Relaxed structures: I41/amd Sn(100) on Pnma SrHfO3(001)

5 cells of Sn(100) on 2 of SrHfO3(001), with [010] along [100]; the film is strained by +2.3% and −1.0% in the plane and −0.6% along its normal. The learned potential PET-MAD placed the film on the substrate, for up to three pairs of terminations. DFT then relaxed up to 6 Å on each side of the interface, with the rest of the substrate held and the rest of the film rigid, and the same atoms of each slab alone.

The interface (Hf28O84Sn40Sr28), relaxed in r2SCAN+rVV10:
180
Lattice="5.779 0 0 0 16.2925 0 0 0 43.2" pbc="T T F"
O 1.903 0.051 6.586
O 1.902 4.026 6.586
O 1.903 8.197 6.586
O 1.902 12.173 6.586
O 5.577 6.112 7.116
O 5.577 14.258 7.116
Sr 3.018 6.114 7.292
Sr 3.018 14.26 7.292
Sr 3.037 2.041 7.448
Sr 3.037 10.187 7.448
O 5.605 2.039 7.535
Hf 0.235 4.12 7.548
Hf 0.235 8.103 7.547
O 5.605 10.186 7.535
Hf 0.235 12.266 7.548
Hf 0.235 16.249 7.547
O 4.115 4.258 8.703
O 4.116 7.964 8.704
O 4.115 12.404 8.703
O 4.116 16.11 8.704
O 1.126 4.311 9.275
O 1.126 7.907 9.274
O 1.126 12.457 9.275
O 1.126 16.054 9.274
O 2.74 2.038 9.976
O 2.74 10.184 9.976
Hf 2.921 0.008 10.349
Hf 2.921 4.067 10.349
Hf 2.921 8.154 10.349
Hf 2.921 12.213 10.349
Sr 0.147 2.038 10.408
Sr 5.608 6.111 10.394
Sr 0.147 10.184 10.408
Sr 5.608 14.257 10.394
O 2.985 6.111 10.738
O 2.985 14.257 10.738
O 4.516 0.291 11.638
O 4.516 3.782 11.638
O 4.516 8.438 11.638
O 4.516 11.928 11.638
O 1.627 0.291 12.001
O 1.627 3.782 12.001
O 1.627 8.438 12.001
O 1.627 11.928 12.001
O 0.079 6.11 12.867
O 0.079 14.256 12.867
Sr 3.031 2.037 13.23
Sr 3.031 10.183 13.23
Hf 0 0 13.26
Hf 0 4.073 13.26
Sr 2.748 6.11 13.29
Hf 0 8.146 13.26
Hf 0 12.219 13.26
Sr 2.748 14.256 13.29
O 5.7 2.037 13.652
O 5.7 10.183 13.652
O 4.152 4.364 14.518
O 4.152 7.855 14.518
O 4.152 12.511 14.518
O 4.152 16.001 14.518
O 1.263 4.364 14.882
O 1.263 7.855 14.882
O 1.263 12.511 14.882
O 1.263 16.001 14.882
O 2.81 2.037 15.748
O 2.81 10.183 15.748
Hf 2.889 0 16.14
Hf 2.889 4.073 16.14
Sr 5.638 6.11 16.11
Hf 2.889 8.146 16.14
Hf 2.889 12.219 16.14
Sr 5.638 14.256 16.11
Sr 0.141 2.037 16.17
Sr 0.141 10.183 16.17
O 2.969 6.11 16.533
O 2.969 14.256 16.533
O 4.516 0.291 17.399
O 4.516 3.782 17.399
O 4.516 8.438 17.399
O 4.516 11.928 17.399
O 1.627 0.291 17.762
O 1.627 3.782 17.762
O 1.627 8.438 17.762
O 1.627 11.928 17.762
O 0.079 6.11 18.628
O 0.079 14.256 18.628
Hf 0 0 19.021
Sr 3.031 2.037 18.991
Hf 0 4.073 19.021
Hf 0 8.146 19.021
Sr 3.031 10.183 18.991
Hf 0 12.219 19.021
Sr 2.748 6.11 19.051
Sr 2.748 14.256 19.051
O 5.7 2.037 19.414
O 5.7 10.183 19.414
O 4.152 4.364 20.279
O 4.152 7.855 20.279
O 4.152 12.511 20.279
O 4.152 16.001 20.279
O 1.272 7.886 20.648
O 1.274 4.327 20.66
O 1.266 12.477 20.657
O 1.267 16.042 20.672
O 2.857 2.033 21.557
O 2.829 10.185 21.552
Sr 5.627 6.113 21.831
Sr 5.63 14.255 21.839
Hf 2.892 0.003 21.93
Sr 0.157 2.037 21.928
Hf 2.892 4.077 21.932
Hf 2.886 8.136 21.913
Sr 0.167 10.176 21.916
Hf 2.884 12.221 21.907
O 2.959 14.256 22.232
O 2.956 6.109 22.263
O 4.686 0.11 23.022
O 4.701 3.949 22.971
O 4.673 8.314 22.992
O 4.67 12.063 23.017
O 1.764 8.356 23.618
O 1.784 12.025 23.642
O 1.801 0.23 23.694
O 1.786 3.821 23.664
O 0.203 6.123 24.42
O 0.223 14.242 24.427
Hf 5.716 0.004 24.698
Hf 5.704 4.077 24.669
Hf 5.696 8.158 24.675
Hf 5.7 12.203 24.681
Sr 2.797 14.219 24.727
O 5.64 2.038 24.807
Sr 2.735 6.15 24.794
O 0.092 10.183 24.823
Sr 2.866 10.171 24.975
Sr 2.985 2.054 25.105
O 4.054 4.316 25.768
O 4.023 8.091 25.765
O 4.059 12.311 25.817
O 4.11 16.006 25.867
Sn 1.216 4.342 27.759
Sn 1.188 7.782 27.76
Sn 1.187 14.235 27.842
Sn 1.145 1.207 27.86
Sn 4.11 4.934 27.891
Sn 1.16 10.918 27.925
Sn 4.105 15.122 27.873
Sn 4.076 8.107 27.974
Sn 4.07 11.77 27.963
Sn 4.078 1.905 28.555
Sn 1.216 0.753 30.746
Sn 1.191 4.05 30.674
Sn 1.181 7.291 30.663
Sn 1.205 13.822 30.712
Sn 4.085 9.723 30.84
Sn 1.197 10.492 30.782
Sn 4.07 6.521 30.924
Sn 4.093 12.96 30.857
Sn 4.103 16.101 30.878
Sn 4.08 3.438 31.018
Sn 1.192 1.561 33.719
Sn 4.086 2.303 33.719
Sn 1.192 4.82 33.719
Sn 4.086 5.562 33.719
Sn 1.192 8.079 33.719
Sn 4.086 8.82 33.719
Sn 1.192 11.337 33.719
Sn 4.086 12.079 33.719
Sn 1.192 14.595 33.719
Sn 4.086 15.337 33.719
Sn 1.187 0.748 36.591
Sn 4.076 3.131 36.586
Sn 1.187 4.007 36.591
Sn 4.076 6.389 36.586
Sn 1.187 7.265 36.591
Sn 4.076 9.648 36.586
Sn 1.187 10.524 36.591
Sn 4.076 12.906 36.586
Sn 1.187 13.782 36.591
Sn 4.076 16.165 36.586

The strained slab of I41/amd Sn(100) alone (Sn40), relaxed in r2SCAN+rVV10:
40
Lattice="5.779 0 0 0 16.2925 0 0 0 22.4" pbc="T T F"
Sn 4.083 2.618 6.723
Sn 4.084 5.878 6.721
Sn 4.084 9.134 6.718
Sn 4.084 12.393 6.722
Sn 4.085 15.651 6.722
Sn 1.194 1.955 7.131
Sn 1.195 5.213 7.135
Sn 1.195 8.475 7.139
Sn 1.195 11.732 7.133
Sn 1.195 14.99 7.132
Sn 4.082 3.006 9.657
Sn 4.082 6.264 9.656
Sn 4.082 9.521 9.654
Sn 4.082 12.78 9.656
Sn 4.082 16.04 9.656
Sn 1.193 0.67 9.825
Sn 1.192 3.925 9.826
Sn 1.193 7.183 9.828
Sn 1.193 10.444 9.825
Sn 1.193 13.703 9.825
Sn 1.194 1.591 12.672
Sn 4.088 2.333 12.672
Sn 1.194 4.85 12.672
Sn 4.088 5.591 12.672
Sn 1.194 8.108 12.672
Sn 4.088 8.85 12.672
Sn 1.194 11.367 12.672
Sn 4.088 12.108 12.672
Sn 1.194 14.625 12.672
Sn 4.088 15.367 12.672
Sn 1.189 0.778 15.544
Sn 4.078 3.161 15.538
Sn 1.189 4.037 15.544
Sn 4.078 6.419 15.538
Sn 1.189 7.295 15.544
Sn 4.078 9.678 15.538
Sn 1.189 10.554 15.544
Sn 4.078 12.936 15.538
Sn 1.189 13.812 15.544
Sn 4.078 16.195 15.538

The interface (Hf28O84Sn40Sr28), relaxed in r2SCAN+rVV10:
180
Lattice="5.779 0 0 0 16.2925 0 0 0 44.8" pbc="T T F"
O 3.834 0.053 7.291
O 3.834 8.2 7.291
O 1.865 3.99 7.403
O 1.865 12.136 7.403
O 0.08 6.12 7.99
O 0.08 14.267 7.99
Sr 2.809 6.144 8.22
Sr 2.809 14.29 8.22
Sr 2.91 2.06 8.32
Hf 5.471 8.093 8.324
Sr 2.91 10.206 8.32
Hf 5.471 16.239 8.324
Hf 0.217 4.112 8.406
Hf 0.217 12.258 8.406
O 5.69 2.034 8.483
O 5.69 10.18 8.483
O 4.085 4.314 9.509
O 4.085 12.46 9.509
O 1.469 7.964 9.712
O 1.469 16.11 9.712
O 4.405 7.778 9.906
O 4.405 15.925 9.906
O 1.128 4.251 10.132
O 1.128 12.397 10.132
O 2.846 2.035 10.853
O 2.846 10.182 10.853
Hf 2.866 0.001 11.225
Sr 0.105 2.029 11.22
Hf 2.93 4.072 11.213
Sr 5.72 6.144 11.235
Hf 2.866 8.147 11.225
Sr 0.105 10.175 11.22
Hf 2.93 12.218 11.213
Sr 5.72 14.29 11.235
O 2.874 6.103 11.616
O 2.874 14.249 11.616
O 4.516 0.291 12.494
O 4.516 3.782 12.494
O 4.516 8.438 12.494
O 4.516 11.928 12.494
O 1.627 0.291 12.858
O 1.627 3.782 12.858
O 1.627 8.438 12.858
O 1.627 11.928 12.858
O 0.079 6.11 13.724
O 0.079 14.256 13.724
Hf 0 0 14.117
Sr 3.031 2.037 14.087
Hf 0 4.073 14.117
Sr 2.748 6.11 14.146
Hf 0 8.146 14.117
Sr 3.031 10.183 14.087
Hf 0 12.219 14.117
Sr 2.748 14.256 14.146
O 5.7 2.037 14.509
O 5.7 10.183 14.509
O 4.152 4.364 15.375
O 4.152 7.855 15.375
O 4.152 12.511 15.375
O 4.152 16.001 15.375
O 1.263 4.364 15.739
O 1.263 7.855 15.739
O 1.263 12.511 15.739
O 1.263 16.001 15.739
O 2.81 2.037 16.605
O 2.81 10.183 16.605
Hf 2.889 0 16.997
Sr 0.141 2.037 17.027
Hf 2.889 4.073 16.997
Sr 5.638 6.11 16.967
Hf 2.889 8.146 16.997
Sr 0.141 10.183 17.027
Hf 2.889 12.219 16.997
Sr 5.638 14.256 16.967
O 2.969 6.11 17.39
O 2.969 14.256 17.39
O 4.516 0.291 18.256
O 4.516 3.782 18.256
O 4.516 8.438 18.256
O 4.516 11.928 18.256
O 1.627 0.291 18.619
O 1.627 3.782 18.619
O 1.627 8.438 18.619
O 1.627 11.928 18.619
O 0.079 6.11 19.485
O 0.079 14.256 19.485
Sr 3.031 2.037 19.848
Sr 3.031 10.183 19.848
Hf 0 0 19.878
Hf 0 4.073 19.878
Sr 2.748 6.11 19.908
Hf 0 8.146 19.878
Hf 0 12.219 19.878
Sr 2.748 14.256 19.908
O 5.7 2.037 20.271
O 5.7 10.183 20.271
O 4.152 4.364 21.137
O 4.152 7.855 21.137
O 4.152 12.511 21.137
O 4.152 16.001 21.137
O 1.323 7.819 21.399
O 1.321 15.981 21.393
O 1.244 12.434 21.538
O 1.249 4.297 21.55
O 2.929 2.037 22.437
O 2.949 10.172 22.425
Sr 5.686 6.136 22.733
Sr 5.693 14.274 22.743
Hf 2.862 16.281 22.742
Sr 0.048 2.027 22.773
Hf 2.887 4.087 22.78
Hf 2.858 8.131 22.757
Sr 0.051 10.236 22.771
Hf 2.889 12.22 22.764
O 2.912 6.105 23.103
O 2.903 14.247 23.06
O 4.699 3.962 23.865
O 4.651 12.114 23.881
O 1.265 0.219 24.009
O 1.228 8.409 24.009
O 4.165 0.116 24.363
O 4.111 8.231 24.413
O 1.739 11.986 24.488
O 1.822 3.889 24.557
O 0.125 6.117 25.328
O 0.099 14.255 25.316
Hf 5.723 4.063 25.535
Hf 0.125 0.011 25.616
Hf 0.106 8.18 25.594
Hf 5.695 12.217 25.583
Sr 2.858 14.257 25.556
O 0.037 2.041 25.668
Sr 2.873 6.119 25.682
O 5.57 10.183 25.717
Sr 2.927 1.957 25.779
Sr 2.971 10.221 25.787
O 4.036 12.458 26.645
O 4.087 4.078 26.686
O 1.749 8.246 26.742
O 1.799 16.129 26.685
Sn 1.329 12.031 28.643
Sn 4.529 0.292 28.651
Sn 4.474 6.938 28.733
Sn 4.239 3.602 28.813
Sn 4.2 13.117 28.78
Sn 1.661 15.555 28.821
Sn 1.425 5.468 28.855
Sn 1.595 8.754 28.85
Sn 1.357 2.362 29.006
Sn 4.475 10.028 29.064
Sn 4.436 0.739 31.585
Sn 1.406 11.614 31.581
Sn 1.485 5.073 31.735
Sn 4.387 7.257 31.654
Sn 1.547 1.792 31.829
Sn 4.365 13.792 31.818
Sn 1.483 14.834 31.84
Sn 4.369 4.001 31.885
Sn 1.503 8.347 31.901
Sn 4.294 10.588 31.866
Sn 4.377 0.036 34.727
Sn 1.483 2.553 34.727
Sn 4.377 3.294 34.727
Sn 1.483 5.811 34.727
Sn 4.377 6.553 34.727
Sn 1.483 9.07 34.727
Sn 4.377 9.811 34.727
Sn 1.483 12.328 34.727
Sn 4.377 13.07 34.727
Sn 1.483 15.587 34.727
Sn 4.367 0.864 37.593
Sn 1.478 1.739 37.599
Sn 4.367 4.122 37.593
Sn 1.478 4.998 37.599
Sn 4.367 7.38 37.593
Sn 1.478 8.256 37.599
Sn 4.367 10.639 37.593
Sn 1.478 11.515 37.599
Sn 4.367 13.898 37.593
Sn 1.478 14.773 37.599
